Relaxed point defects in La2C3N6 (C2/m)

Each is one defect in a periodic cell, named by the atoms that it adds and removes. Nearby atoms may have rearranged, and its site needn't be the most stable one. Unless it was free, the lattice is the bulk crystal's, which may come from another functional.

One N vacancy (C15La10N29, charge -2, atomic moments summing to 0.4 μB), loosely relaxed in r2SCAN:
54
Lattice="7.5799 -6.127 -0.0002 -0.6259 -8.1694 5.3319 -6.954 -6.127 -5.3317" pbc="T T T"
C 0.903 -12.255 -4.927
C -4.388 -8.26 -4.886
N -1.831 -10.082 -4.623
N -4.24 -8.243 -3.651
La -1.612 -12.238 -3.275
La -1.686 -8.151 -2.96
La 2.258 -12.255 -2.619
La -5.265 -10.181 -2.332
La 2.29 -8.183 -2.225
N -2.694 -14.263 -1.739
N -2.606 -10.248 -1.748
N 4.907 -8.257 -1.747
N -2.674 -6.084 -1.739
N -0.006 -12.324 -1.4
N 0.016 -4.148 -1.294
N -0.033 -16.283 -1.218
N -0.018 -8.111 -1.054
N 2.524 -14.271 -0.775
N -5.094 -12.068 -0.741
N 2.426 -10.256 -0.747
N 2.549 -6.12 -0.738
C -2.588 -14.293 -0.504
C -2.488 -10.211 -0.509
C 5.036 -8.248 -0.514
C -2.592 -6.118 -0.497
C 0.004 -12.317 -0.17
C 0.001 -4.151 -0.064
C -0.019 -16.255 0.012
C 0 -8.11 0.177
C 2.599 -14.318 0.44
C -5.035 -12.15 0.474
C 2.501 -10.22 0.47
C 2.583 -6.131 0.486
N -2.536 -14.323 0.718
N -2.406 -10.169 0.706
N 5.106 -8.262 0.7
N -2.525 -6.157 0.72
N 0.004 -12.308 1.062
N -0.008 -16.238 1.242
N -0.013 -4.148 1.164
N 0.018 -8.11 1.41
N 2.696 -14.359 1.684
N -4.887 -12.14 1.707
N 2.615 -10.191 1.711
N 2.67 -6.138 1.722
La -2.291 -12.251 2.208
La 5.23 -10.217 2.266
La -2.277 -8.185 2.477
La 1.706 -12.302 2.91
La 1.545 -8.18 3.394
N 4.286 -12.212 3.592
N 1.87 -10.411 4.564
N -0.895 -8.186 4.611
C 4.414 -12.181 4.828

One C vacancy (C14La10N30, charge -4), loosely relaxed in r2SCAN:
54
Lattice="7.5799 -6.127 -0.0002 -0.6259 -8.1694 5.3319 -6.954 -6.127 -5.3317" pbc="T T T"
C -4.447 -8.209 -4.83
N -1.841 -10.21 -4.492
N 0.73 -12.233 -4.084
N -4.351 -8.271 -3.603
La -1.615 -12.254 -3.066
La -1.798 -7.99 -2.968
La -5.261 -10.222 -2.261
La 2.281 -8.154 -2.276
La 2.582 -12.254 -2.207
N -2.78 -6.096 -2.23
N -2.716 -14.21 -1.849
N -2.69 -10.235 -1.75
N 4.797 -8.248 -1.735
N 0.018 -16.437 -1.224
N -0.025 -12.266 -1.207
N 0.006 -8.149 -1.224
N 0.039 -4.067 -1.248
N 2.459 -14.37 -0.687
N -5.061 -12.263 -0.726
N 2.422 -10.14 -0.679
N 2.44 -6.118 -0.701
C -2.465 -14.268 -0.634
C -2.588 -10.242 -0.507
C 4.978 -8.17 -0.515
C 0.013 -16.379 0.002
C -7.508 -14.241 0.02
C 0.004 -12.275 0.016
C 0.067 -8.2 0.001
C 0.087 -4.057 -0.021
C 2.492 -14.337 0.528
C -5.059 -12.202 0.491
C 2.487 -10.178 0.532
C 2.53 -6.12 0.512
N -2.252 -14.324 0.556
N -2.522 -10.251 0.704
N 5.128 -8.093 0.694
N -2.381 -6.162 1.124
N 0.016 -16.317 1.229
N 0.042 -12.285 1.243
N 0.15 -8.265 1.218
N 0.154 -4.035 1.199
N -5.011 -12.142 1.72
N 2.658 -6.122 1.744
N 2.558 -14.311 1.763
N 2.582 -10.206 1.767
La 5.266 -10.432 2.118
La -2.32 -8.008 2.164
La -2.411 -12.394 2.343
La 1.695 -12.243 3.049
La 1.708 -8.172 3.082
N 4.148 -12.244 3.745
N -0.58 -8.084 4.123
N 1.826 -10.187 4.617
C 4.33 -12.248 4.964

One interstitial N atom (C15La10N31, charge +2, atomic moments summing to 0.7 μB), loosely relaxed in r2SCAN:
56
Lattice="7.5799 -6.127 -0.0002 -0.6259 -8.1694 5.3319 -6.954 -6.127 -5.3317" pbc="T T T"
C -4.479 -8.095 -4.863
N -2.013 -10.195 -4.672
N 0.65 -11.406 -4.148
N -4.356 -8.091 -3.622
N 0.643 -10.21 -3.478
La -1.767 -12.23 -3.018
La -1.764 -8.186 -3.026
La -5.231 -10.195 -2.344
La 2.379 -12.206 -2.217
La 2.419 -8.225 -2.195
N -2.698 -10.193 -1.764
N -2.66 -6.145 -1.781
N -2.641 -14.327 -1.745
N 5.011 -8.132 -1.743
N 0.011 -12.356 -1.291
N 0.024 -8.064 -1.264
N -0.073 -16.556 -1.185
N 0.018 -4.118 -1.218
N 2.45 -14.331 -0.753
N -5.04 -12.237 -0.73
N 2.59 -10.22 -0.701
N 2.543 -6.153 -0.725
C -2.458 -14.376 -0.515
C -2.556 -10.214 -0.525
C 5.141 -8.09 -0.51
C -2.581 -6.128 -0.543
C -0.038 -19.775 -0.087
C -0.02 -16.965 -0.073
C 0.04 -12.322 -0.061
C 0.005 -8.095 -0.034
C 0.005 -4.105 0.008
C 2.492 -14.365 0.464
C -4.888 -12.255 0.481
C 2.583 -10.202 0.516
C 2.585 -6.146 0.489
N -2.299 -14.423 0.692
N -2.453 -10.238 0.682
N 5.229 -8.054 0.708
N -2.569 -6.112 0.673
N 0.043 -17.175 1.196
N 0.071 -12.281 1.166
N -0.015 -8.133 1.199
N -0.011 -4.09 1.24
N 2.581 -14.395 1.704
N -4.751 -12.272 1.714
N 2.67 -6.137 1.732
N 2.643 -10.182 1.752
La -2.398 -8.164 2.142
La 5.2 -10.189 2.153
La -2.229 -12.28 2.25
La 1.719 -8.151 3.009
La 1.686 -12.264 3.053
N 4.278 -12.24 3.53
N -0.718 -7.929 4.133
N 1.751 -10.139 4.588
C 4.297 -12.238 4.773

N in place of one La atom (C15La9N31, charge -4), relaxed in r2SCAN:
55
Lattice="7.5799 -6.127 -0.0002 -0.6259 -8.1694 5.3319 -6.954 -6.127 -5.3317" pbc="T T T"
C -4.27 -8.219 -4.922
N -1.526 -10.254 -4.6
N 0.488 -13.51 -4.313
N -4.08 -8.406 -3.726
N 0.101 -14.152 -3.211
La -1.538 -12.332 -3.055
La -1.695 -8.12 -2.994
La -5.372 -9.984 -2.34
La 2.355 -8.131 -2.25
N 4.986 -8.112 -1.796
N -2.701 -14.213 -1.699
N -2.695 -10.108 -1.723
N -2.366 -6.046 -1.713
N 0.063 -4.004 -1.264
N 0.008 -8.08 -1.186
N -0.09 -16.345 -1.148
N -0.25 -11.851 -1.107
N -5.181 -12.117 -0.803
N 2.541 -6.015 -0.681
N 2.525 -14.495 -0.552
N 2.493 -9.932 -0.627
C 4.886 -8.12 -0.557
C -2.55 -14.234 -0.472
C -2.508 -10.085 -0.499
C -2.498 -6.048 -0.489
C 0.042 -4.287 -0.064
C -0.198 -0.709 -0.067
C 0.022 -8.039 0.036
C -0.035 -16.285 0.068
C -0.058 -12.009 0.071
C -4.986 -12 0.403
C 2.627 -6.018 0.538
C 2.6 -14.35 0.635
C 2.56 -10.032 0.569
N 4.706 -8.136 0.639
N -2.445 -14.257 0.741
N -2.344 -10.059 0.709
N -2.622 -6.052 0.731
N 0.022 -4.557 1.126
N 0.006 -16.225 1.298
N 0.076 -12.165 1.301
N 0.031 -8.006 1.262
N -4.757 -11.871 1.602
N 2.671 -10.107 1.817
N 2.744 -6.018 1.769
N 2.714 -14.217 1.88
La 5.356 -10.011 2.196
La -2.268 -12.191 2.258
La -2.288 -8.068 2.311
La 1.774 -12.151 3.029
La 1.661 -8.056 3.112
N 4.389 -12.142 3.644
N -0.632 -8.358 4.122
N 1.905 -10.098 4.541
C 4.611 -12.22 4.863
